Relaxed surfaces of WO3 (P21/c)

Miller indices refer to the conventional cell with roughly a = 3.9 Å, b = 7.3 Å, c = 18.4 Å, beta = 90.1°. A slab's termination, or an adsorbate's site, needn't be the most stable one. Unless it was free, the lattice is the bulk crystal's, which may come from another functional.

A (100) slab with H2O added as an adsorbate (2 H, 49 O and 16 W atoms), relaxed in r2SCAN+U with the first 28 atoms held:
67
Lattice="7.331 0 0 0 18.3885 0 0 0 22.7314" pbc="T T F"
O 1.831 4.654 5.994
O 3.755 7.779 5.959
O 1.833 13.854 5.994
O 7.235 16.967 5.96
W 3.81 7.747 7.642
W 7.176 16.94 7.642
W 1.782 4.711 7.673
W 1.874 13.906 7.674
O 5.037 6.356 7.927
O 5.949 15.55 7.927
O 6.139 0.127 7.981
O 1.306 2.771 7.962
O 3.682 4.179 8.037
O 7.273 5.019 7.974
O 2.368 6.458 7.971
O 4.848 9.32 7.987
O 2.35 11.966 7.959
O 7.305 13.372 8.029
O 3.714 14.213 7.983
O 1.287 15.652 7.977
O 1.209 -0.001 8.077
O 6.029 2.777 8.131
O 2.447 9.194 8.076
O 4.958 11.971 8.128
W 0.144 1.454 8.503
W 5.455 4.516 8.459
W 3.511 10.649 8.502
W 5.534 13.709 8.459
O 3.829 7.666 10.01
O 7.118 16.883 9.994
O 1.79 4.578 10.055
O 1.852 13.786 10.096
O 0.16 1.517 10.223
O 5.463 4.611 10.176
O 3.507 10.687 10.222
O 5.534 13.803 10.175
W 3.81 7.723 11.73
W 7.161 16.933 11.714
W 1.786 4.666 11.772
W 1.872 13.891 11.821
O 1.279 15.64 12.047
O 2.365 6.405 12.108
O 6.106 0.004 12.168
O 0.017 5.008 12.202
O 4.873 9.177 12.162
O 4.959 11.913 12.228
O 2.288 11.987 12.207
O 0.029 13.359 12.227
O 3.671 14.21 12.154
O 1.176 18.262 12.233
O 6.033 2.73 12.26
O 1.373 2.831 12.303
O 3.608 4.164 12.251
O 4.975 6.411 12.274
O 2.473 9.05 12.253
O 6.012 15.612 12.269
W 5.536 13.661 12.523
W 0.143 1.438 12.592
W 5.446 4.473 12.559
W 3.503 10.635 12.557
O 5.489 4.528 14.24
O 5.472 13.701 14.217
O 1.871 13.9 14.175
O 0.097 1.41 14.276
O 3.531 10.68 14.25
H 1.153 13.388 14.566
H 2.687 13.578 14.581

A (100) slab with H2O added as an adsorbate (2 H, 49 O and 16 W atoms), relaxed in r2SCAN+U with the first 28 atoms held:
67
Lattice="7.331 0 0 0 18.3885 0 0 0 22.7314" pbc="T T F"
O 1.831 4.654 5.994
O 3.755 7.779 5.959
O 1.833 13.854 5.994
O 7.235 16.967 5.96
W 3.81 7.747 7.642
W 7.176 16.94 7.642
W 1.782 4.711 7.673
W 1.874 13.906 7.674
O 5.037 6.356 7.927
O 5.949 15.55 7.927
O 6.139 0.127 7.981
O 1.306 2.771 7.962
O 3.682 4.179 8.037
O 7.273 5.019 7.974
O 2.368 6.458 7.971
O 4.848 9.32 7.987
O 2.35 11.966 7.959
O 7.305 13.372 8.029
O 3.714 14.213 7.983
O 1.287 15.652 7.977
O 1.209 -0.001 8.077
O 6.029 2.777 8.131
O 2.447 9.194 8.076
O 4.958 11.971 8.128
W 0.144 1.454 8.503
W 5.455 4.516 8.459
W 3.511 10.649 8.502
W 5.534 13.709 8.459
O 3.831 7.675 10.014
O 7.063 16.918 9.983
O 1.777 4.589 10.062
O 1.696 13.792 10.135
O 0.157 1.526 10.223
O 5.455 4.62 10.175
O 3.536 10.662 10.217
O 5.603 13.792 10.179
W 3.785 7.742 11.733
W 7.073 16.988 11.702
W 1.765 4.685 11.778
W 1.861 14.002 11.875
O 3.664 14.369 11.912
O 2.245 11.992 12.039
O 1.203 15.7 12.041
O 6.032 0.055 12.142
O 2.344 6.421 12.114
O 6.003 2.758 12.244
O 7.327 5.03 12.204
O 2.402 9.054 12.201
O 4.811 9.2 12.193
O 4.857 11.983 12.21
O 1.103 18.28 12.243
O 1.347 2.851 12.321
O 3.585 4.184 12.258
O 4.953 6.43 12.282
O 5.971 15.632 12.259
O 7.277 13.282 12.422
W 3.381 10.656 12.504
W 5.338 13.728 12.497
W 0.1 1.479 12.595
W 5.422 4.504 12.562
H 0.26 13.091 13.337
O 1.884 13.802 13.852
O 5.471 4.544 14.243
O 3.354 10.757 14.197
O 5.17 13.786 14.174
O 0.033 1.442 14.277
H 2.43 13.194 14.362

A (100) slab with H2O added as an adsorbate (2 H, 49 O and 16 W atoms), relaxed in r2SCAN+U with the first 28 atoms held:
67
Lattice="7.331 0 0 0 18.3885 0 0 0 22.7314" pbc="T T F"
O 1.831 4.654 5.994
O 3.755 7.779 5.959
O 1.833 13.854 5.994
O 7.235 16.967 5.96
W 3.81 7.747 7.642
W 7.176 16.94 7.642
W 1.782 4.711 7.673
W 1.874 13.906 7.674
O 5.037 6.356 7.927
O 5.949 15.55 7.927
O 6.139 0.127 7.981
O 1.306 2.771 7.962
O 3.682 4.179 8.037
O 7.273 5.019 7.974
O 2.368 6.458 7.971
O 4.848 9.32 7.987
O 2.35 11.966 7.959
O 7.305 13.372 8.029
O 3.714 14.213 7.983
O 1.287 15.652 7.977
O 1.209 -0.001 8.077
O 6.029 2.777 8.131
O 2.447 9.194 8.076
O 4.958 11.971 8.128
W 0.144 1.454 8.503
W 5.455 4.516 8.459
W 3.511 10.649 8.502
W 5.534 13.709 8.459
O 3.831 7.668 10.009
O 7.12 16.886 9.993
O 1.79 4.581 10.055
O 1.794 13.782 10.097
O 0.161 1.518 10.223
O 5.463 4.612 10.176
O 3.507 10.688 10.221
O 5.554 13.799 10.176
W 3.81 7.725 11.73
W 7.156 16.936 11.713
W 1.784 4.67 11.772
W 1.86 13.896 11.821
O 2.365 6.408 12.109
O 3.666 14.22 12.078
O 1.274 15.646 12.056
O 6.105 0.01 12.164
O 0.016 5.012 12.201
O 2.466 9.053 12.246
O 4.867 9.181 12.166
O 4.952 11.919 12.223
O 2.277 11.99 12.201
O 1.173 18.265 12.237
O 6.033 2.733 12.259
O 1.373 2.835 12.303
O 3.607 4.168 12.252
O 4.975 6.415 12.272
O 0.022 13.369 12.3
O 6.003 15.619 12.261
W 5.52 13.668 12.518
W 0.144 1.442 12.592
W 5.444 4.475 12.558
W 3.492 10.638 12.553
O 5.488 4.531 14.239
O 3.515 10.683 14.245
O 5.345 13.738 14.205
O 2.004 13.909 14.175
O 0.094 1.415 14.276
H 2.918 13.863 14.49
H 1.532 13.184 14.602

A (100) slab with H2O added as an adsorbate (2 H, 49 O and 16 W atoms), relaxed in r2SCAN+U with the first 28 atoms held:
67
Lattice="7.331 0 0 0 18.3885 0 0 0 22.7314" pbc="T T F"
O 1.831 4.654 5.994
O 3.755 7.779 5.959
O 1.833 13.854 5.994
O 7.235 16.967 5.96
W 3.81 7.747 7.642
W 7.176 16.94 7.642
W 1.782 4.711 7.673
W 1.874 13.906 7.674
O 5.037 6.356 7.927
O 5.949 15.55 7.927
O 6.139 0.127 7.981
O 1.306 2.771 7.962
O 3.682 4.179 8.037
O 7.273 5.019 7.974
O 2.368 6.458 7.971
O 4.848 9.32 7.987
O 2.35 11.966 7.959
O 7.305 13.372 8.029
O 3.714 14.213 7.983
O 1.287 15.652 7.977
O 1.209 -0.001 8.077
O 6.029 2.777 8.131
O 2.447 9.194 8.076
O 4.958 11.971 8.128
W 0.144 1.454 8.503
W 5.455 4.516 8.459
W 3.511 10.649 8.502
W 5.534 13.709 8.459
O 1.79 4.538 10.026
O 3.81 7.686 10.048
O 7.151 16.87 10.004
O 1.863 13.772 10.056
O 0.161 1.514 10.224
O 5.471 4.582 10.176
O 3.491 10.742 10.222
O 5.531 13.804 10.175
W 1.796 4.654 11.742
W 7.176 16.93 11.725
W 3.824 7.731 11.777
W 1.869 13.876 11.772
O 2.361 6.38 12.04
O 4.879 9.227 12.1
O 1.29 15.611 12.102
O 3.62 4.15 12.225
O 0.029 4.982 12.177
O 5.027 6.383 12.155
O 2.455 9.11 12.16
O 3.639 14.219 12.198
O 1.189 18.248 12.241
O 6.118 18.381 12.164
O 6.044 2.717 12.292
O 1.389 2.811 12.31
O 4.948 11.941 12.255
O 2.282 12.042 12.322
O 0.049 13.371 12.256
O 6.013 15.615 12.271
W 5.452 4.472 12.524
W 3.503 10.636 12.536
W 0.16 1.435 12.603
W 5.54 13.68 12.557
O 3.712 7.643 14.131
O 5.473 4.62 14.208
O 3.572 10.5 14.232
O 5.495 13.731 14.239
O 0.117 1.393 14.287
H 4.435 7.149 14.535
H 3.689 8.521 14.548

A (100) slab with NH3 added as an adsorbate (3 H, 1 N, 48 O and 16 W atoms), relaxed in r2SCAN+U with the first 28 atoms held:
68
Lattice="7.331 0 0 0 18.3885 0 0 0 22.7314" pbc="T T F"
O 1.831 4.654 5.994
O 3.755 7.779 5.959
O 1.833 13.854 5.994
O 7.235 16.967 5.96
W 3.81 7.747 7.642
W 7.176 16.94 7.642
W 1.782 4.711 7.673
W 1.874 13.906 7.674
O 5.037 6.356 7.927
O 5.949 15.55 7.927
O 6.139 0.127 7.981
O 1.306 2.771 7.962
O 3.682 4.179 8.037
O 7.273 5.019 7.974
O 2.368 6.458 7.971
O 4.848 9.32 7.987
O 2.35 11.966 7.959
O 7.305 13.372 8.029
O 3.714 14.213 7.983
O 1.287 15.652 7.977
O 1.209 -0.001 8.077
O 6.029 2.777 8.131
O 2.447 9.194 8.076
O 4.958 11.971 8.128
W 0.144 1.454 8.503
W 5.455 4.516 8.459
W 3.511 10.649 8.502
W 5.534 13.709 8.459
O 3.848 7.681 9.991
O 7.15 16.86 10.011
O 1.787 4.62 10.095
O 1.862 13.768 10.057
O 0.141 1.486 10.223
O 5.472 4.613 10.175
O 3.491 10.713 10.223
O 5.531 13.801 10.176
W 3.825 7.735 11.711
W 7.179 16.912 11.731
W 1.777 4.703 11.833
W 1.871 13.858 11.773
O 2.374 6.454 12.089
O 1.291 15.597 12.111
O 6.038 2.709 12.244
O 1.375 2.792 12.19
O 3.641 4.157 12.152
O 7.307 5.017 12.162
O 2.479 9.07 12.243
O 4.878 9.2 12.157
O 3.64 14.201 12.198
O 1.196 18.241 12.238
O 6.126 18.366 12.182
O 4.976 6.424 12.257
O 4.955 11.922 12.256
O 2.283 12.024 12.308
O 0.049 13.356 12.255
O 6.012 15.601 12.273
W 5.442 4.452 12.505
W 0.173 1.435 12.554
W 3.513 10.631 12.591
W 5.542 13.664 12.557
O 0.172 1.488 14.248
O 5.435 4.518 14.201
N 1.82 4.658 14.2
O 5.496 13.718 14.239
O 3.569 10.602 14.277
H 1.314 3.852 14.559
H 2.768 4.605 14.562
H 1.384 5.486 14.594

A (100) slab with NH3 added as an adsorbate (3 H, 1 N, 48 O and 16 W atoms), relaxed in r2SCAN+U with the first 28 atoms held:
68
Lattice="7.331 0 0 0 18.3885 0 0 0 22.7314" pbc="T T F"
O 1.831 4.654 5.994
O 3.755 7.779 5.959
O 1.833 13.854 5.994
O 7.235 16.967 5.96
W 3.81 7.747 7.642
W 7.176 16.94 7.642
W 1.782 4.711 7.673
W 1.874 13.906 7.674
O 5.037 6.356 7.927
O 5.949 15.55 7.927
O 6.139 0.127 7.981
O 1.306 2.771 7.962
O 3.682 4.179 8.037
O 7.273 5.019 7.974
O 2.368 6.458 7.971
O 4.848 9.32 7.987
O 2.35 11.966 7.959
O 7.305 13.372 8.029
O 3.714 14.213 7.983
O 1.287 15.652 7.977
O 1.209 -0.001 8.077
O 6.029 2.777 8.131
O 2.447 9.194 8.076
O 4.958 11.971 8.128
W 0.144 1.454 8.503
W 5.455 4.516 8.459
W 3.511 10.649 8.502
W 5.534 13.709 8.459
O 1.791 4.596 10.049
O 3.834 7.677 10.004
O 1.858 13.733 10.017
O 7.193 16.894 10.065
O 0.158 1.542 10.223
O 5.463 4.617 10.176
O 3.493 10.712 10.223
O 5.518 13.764 10.176
W 3.809 7.738 11.724
W 1.853 13.84 11.733
W 1.786 4.691 11.765
W 7.147 16.932 11.804
O 6.1 0.032 12.145
O 2.366 6.426 12.105
O 1.294 15.563 12.06
O 5.937 15.57 12.122
O 6.037 2.754 12.24
O 3.608 4.186 12.247
O 0.018 5.034 12.195
O 2.462 9.055 12.24
O 4.864 9.193 12.166
O 0.029 13.338 12.216
O 3.619 14.171 12.173
O 1.197 18.317 12.178
O 1.381 2.859 12.299
O 4.977 6.429 12.27
O 4.934 11.912 12.297
O 2.257 12.003 12.309
W 0.157 1.458 12.541
W 5.529 13.67 12.512
W 5.447 4.491 12.551
W 3.49 10.628 12.604
O 0.095 1.385 14.236
O 5.492 4.536 14.233
O 5.524 13.831 14.198
N 7.315 16.773 14.172
O 3.529 10.588 14.289
H 0.952 16.624 14.434
H 6.77 15.996 14.537
H 7.013 17.625 14.637

A (100) slab (48 O and 16 W atoms), relaxed in r2SCAN+U with the first 28 atoms held:
64
Lattice="7.331 0 0 0 18.3885 0 0 0 22.7314" pbc="T T F"
O 1.831 4.654 5.994
O 3.755 7.779 5.959
O 1.833 13.854 5.994
O 7.235 16.967 5.96
W 3.81 7.747 7.642
W 7.176 16.94 7.642
W 1.782 4.711 7.673
W 1.874 13.906 7.674
O 5.037 6.356 7.927
O 5.949 15.55 7.927
O 6.139 0.127 7.981
O 1.306 2.771 7.962
O 3.682 4.179 8.037
O 7.273 5.019 7.974
O 2.368 6.458 7.971
O 4.848 9.32 7.987
O 2.35 11.966 7.959
O 7.305 13.372 8.029
O 3.714 14.213 7.983
O 1.287 15.652 7.977
O 1.209 -0.001 8.077
O 6.029 2.777 8.131
O 2.447 9.194 8.076
O 4.958 11.971 8.128
W 0.144 1.454 8.503
W 5.455 4.516 8.459
W 3.511 10.649 8.502
W 5.534 13.709 8.459
O 3.83 7.668 10.008
O 7.153 16.865 10.009
O 1.79 4.577 10.055
O 1.861 13.766 10.055
O 0.162 1.512 10.223
O 5.463 4.609 10.176
O 3.49 10.708 10.223
O 5.531 13.8 10.175
W 3.811 7.727 11.728
W 7.176 16.921 11.729
W 1.787 4.667 11.772
W 1.868 13.86 11.771
O 2.364 6.405 12.101
O 1.291 15.599 12.1
O 3.607 4.162 12.25
O 0.017 5.003 12.201
O 2.473 9.055 12.246
O 4.873 9.183 12.155
O 3.639 14.197 12.197
O 1.183 18.249 12.245
O 6.114 18.376 12.159
O 6.035 2.724 12.26
O 1.373 2.826 12.302
O 4.972 6.41 12.269
O 4.952 11.918 12.258
O 2.282 12.019 12.304
O 0.048 13.356 12.253
O 6.014 15.604 12.269
W 0.147 1.435 12.589
W 5.446 4.469 12.557
W 3.509 10.629 12.59
W 5.54 13.663 12.557
O 5.488 4.525 14.237
O 5.494 13.719 14.236
O 0.094 1.406 14.272
O 3.565 10.601 14.272
